Relaxed structures: P63/mmc Os(0001) on C2/m TaSb2(001)

12 cells of Os(0001) on 4 of TaSb2(001), with [11-20] along [110]; the film is strained by +0.7% and −3.4% in the plane and +0.8% along its normal. The learned potential PET-MAD placed the film on the substrate, for up to three pairs of terminations. DFT then relaxed up to 6 Å on each side of the interface, with the rest of the substrate held and the rest of the film rigid, and the same atoms of each slab alone.

The interface (Os72Sb32Ta16), relaxed in r2SCAN+rVV10:
120
Lattice="-1.8359 5.1224 0 -12.8515 -5.1224 0 0 0 40.32" pbc="T T F"
Sb -12.85 0.469 7.427
Sb -9.178 0.469 7.427
Sb -5.506 0.469 7.427
Sb -1.835 0.469 7.427
Sb -12.851 -2.49 8.086
Sb -9.18 -2.49 8.086
Sb -7.344 2.632 8.086
Sb -3.672 2.632 8.086
Ta -11.014 -3.47 10.104
Ta -9.178 1.653 10.104
Ta -5.506 1.653 10.104
Ta -1.834 1.653 10.104
Sb -11.013 -0.55 10.618
Sb -7.342 -0.55 10.618
Sb -3.67 -0.55 10.618
Sb -1.834 4.572 10.618
Sb -12.851 -2.777 12.253
Sb -9.18 -2.777 12.253
Sb -7.344 2.345 12.253
Sb -3.672 2.345 12.253
Ta -12.851 0.152 12.813
Ta -9.18 0.152 12.813
Ta -5.508 0.152 12.813
Ta -1.836 0.152 12.813
Sb -11.016 -0.739 14.796
Sb -7.344 -0.739 14.796
Sb -3.672 -0.739 14.796
Sb -1.836 4.383 14.796
Sb -11.016 -3.483 15.295
Sb -9.18 1.639 15.295
Sb -5.508 1.639 15.295
Sb -1.836 1.639 15.295
Ta -12.895 -4.334 17.288
Ta -10.972 0.725 17.303
Ta -7.34 0.733 17.288
Ta -3.689 0.777 17.271
Sb -5.465 -1.458 17.686
Sb -9.132 -1.49 17.817
Sb -12.915 -1.392 17.78
Sb -3.697 3.717 17.751
Sb -11.017 -3.591 19.44
Sb -5.551 1.482 19.408
Sb -9.086 1.222 19.616
Sb -1.919 1.65 19.614
Ta -7.14 -1.011 19.911
Ta -11.103 -0.806 19.91
Ta -3.699 -0.686 19.877
Ta -1.937 4.558 19.89
Os -12.83 0.597 22.019
Os -9.295 -2.238 22.106
Os -11.887 -1.962 22.117
Os -5.029 -0.625 22.107
Os -0.725 1.055 22.136
Os -3.328 1.417 22.095
Os -5.926 1.964 22.095
Os -8.569 2.368 22.099
Os -4.197 4.07 22.124
Os -7.629 -0.121 22.203
Os -10.2 0.237 22.151
Os -1.636 3.56 22.204
Os -10.719 -2.945 24.232
Os -11.66 -0.371 24.202
Os -14.244 0.046 24.23
Os -2.164 0.486 24.244
Os -4.762 0.934 24.23
Os -5.688 3.49 24.226
Os -13.313 -2.528 24.332
Os -6.463 -1.203 24.272
Os -9.065 -0.791 24.277
Os -7.357 1.394 24.284
Os -9.967 1.799 24.277
Os -3.083 3.026 24.305
Os -9.301 -2.345 26.421
Os -11.884 -1.913 26.41
Os -5.015 -0.624 26.401
Os -7.619 -0.189 26.413
Os -10.225 0.221 26.406
Os -12.816 0.638 26.412
Os -0.729 1.051 26.422
Os -3.333 1.487 26.412
Os -5.929 1.929 26.425
Os -8.534 2.358 26.419
Os -1.644 3.635 26.418
Os -4.253 4.065 26.405
Os -10.736 -2.915 28.615
Os -13.337 -2.488 28.615
Os -6.452 -1.207 28.615
Os -9.053 -0.78 28.615
Os -11.654 -0.353 28.615
Os -14.255 0.073 28.615
Os -2.168 0.5 28.615
Os -4.769 0.927 28.615
Os -7.37 1.354 28.615
Os -9.971 1.781 28.615
Os -3.086 3.061 28.615
Os -5.687 3.488 28.615
Os -9.309 -2.338 30.809
Os -11.91 -1.911 30.809
Os -5.025 -0.631 30.809
Os -7.626 -0.204 30.809
Os -10.227 0.223 30.809
Os -12.828 0.65 30.809
Os -0.741 1.077 30.809
Os -3.342 1.504 30.809
Os -5.943 1.931 30.809
Os -8.544 2.357 30.809
Os -1.659 3.638 30.809
Os -4.26 4.065 30.809
Os -10.742 -2.934 32.912
Os -13.343 -2.508 32.912
Os -6.458 -1.227 32.912
Os -9.059 -0.8 32.912
Os -11.66 -0.373 32.912
Os -14.261 0.054 32.912
Os -2.174 0.48 32.912
Os -4.775 0.907 32.912
Os -7.376 1.334 32.912
Os -9.977 1.761 32.912
Os -3.092 3.042 32.912
Os -5.693 3.468 32.912

The strained slab of P63/mmc Os(0001) alone (Os72), relaxed in r2SCAN+rVV10:
72
Lattice="-1.8359 5.1224 0 -12.8515 -5.1224 0 0 0 24" pbc="T T F"
Os -9.323 -2.372 6.622
Os -11.924 -1.945 6.622
Os -5.039 -0.664 6.622
Os -7.64 -0.238 6.622
Os -10.241 0.19 6.622
Os -12.842 0.616 6.622
Os -0.755 1.043 6.622
Os -3.356 1.47 6.622
Os -5.957 1.897 6.622
Os -8.558 2.324 6.622
Os -1.673 3.605 6.622
Os -4.274 4.031 6.622
Os -10.755 -2.954 8.716
Os -13.356 -2.527 8.716
Os -6.471 -1.247 8.716
Os -9.072 -0.82 8.716
Os -11.673 -0.393 8.716
Os -14.274 0.034 8.716
Os -2.188 0.461 8.716
Os -4.788 0.888 8.716
Os -7.389 1.314 8.716
Os -9.99 1.741 8.716
Os -3.105 3.022 8.716
Os -5.706 3.449 8.716
Os -9.322 -2.372 10.879
Os -11.922 -1.945 10.879
Os -5.038 -0.664 10.879
Os -7.639 -0.238 10.879
Os -10.24 0.189 10.879
Os -12.84 0.616 10.879
Os -0.754 1.043 10.879
Os -3.355 1.47 10.879
Os -5.956 1.897 10.879
Os -8.557 2.324 10.879
Os -1.672 3.604 10.879
Os -4.273 4.031 10.879
Os -10.76 -2.943 13.084
Os -13.361 -2.516 13.084
Os -6.476 -1.235 13.084
Os -9.077 -0.809 13.084
Os -11.678 -0.382 13.084
Os -14.279 0.045 13.084
Os -2.192 0.472 13.084
Os -4.793 0.899 13.084
Os -7.394 1.326 13.084
Os -9.995 1.753 13.084
Os -3.11 3.033 13.084
Os -5.711 3.46 13.084
Os -9.332 -2.366 15.278
Os -11.933 -1.94 15.278
Os -5.049 -0.659 15.278
Os -7.65 -0.232 15.278
Os -10.251 0.195 15.278
Os -12.851 0.622 15.278
Os -0.765 1.048 15.278
Os -3.366 1.475 15.278
Os -5.967 1.902 15.278
Os -8.568 2.329 15.278
Os -1.683 3.61 15.278
Os -4.284 4.037 15.278
Os -10.765 -2.963 17.381
Os -13.366 -2.536 17.381
Os -6.482 -1.255 17.381
Os -9.082 -0.828 17.381
Os -11.683 -0.402 17.381
Os -14.284 0.025 17.381
Os -2.198 0.452 17.381
Os -4.799 0.879 17.381
Os -7.4 1.306 17.381
Os -10.001 1.733 17.381
Os -3.116 3.013 17.381
Os -5.717 3.44 17.381
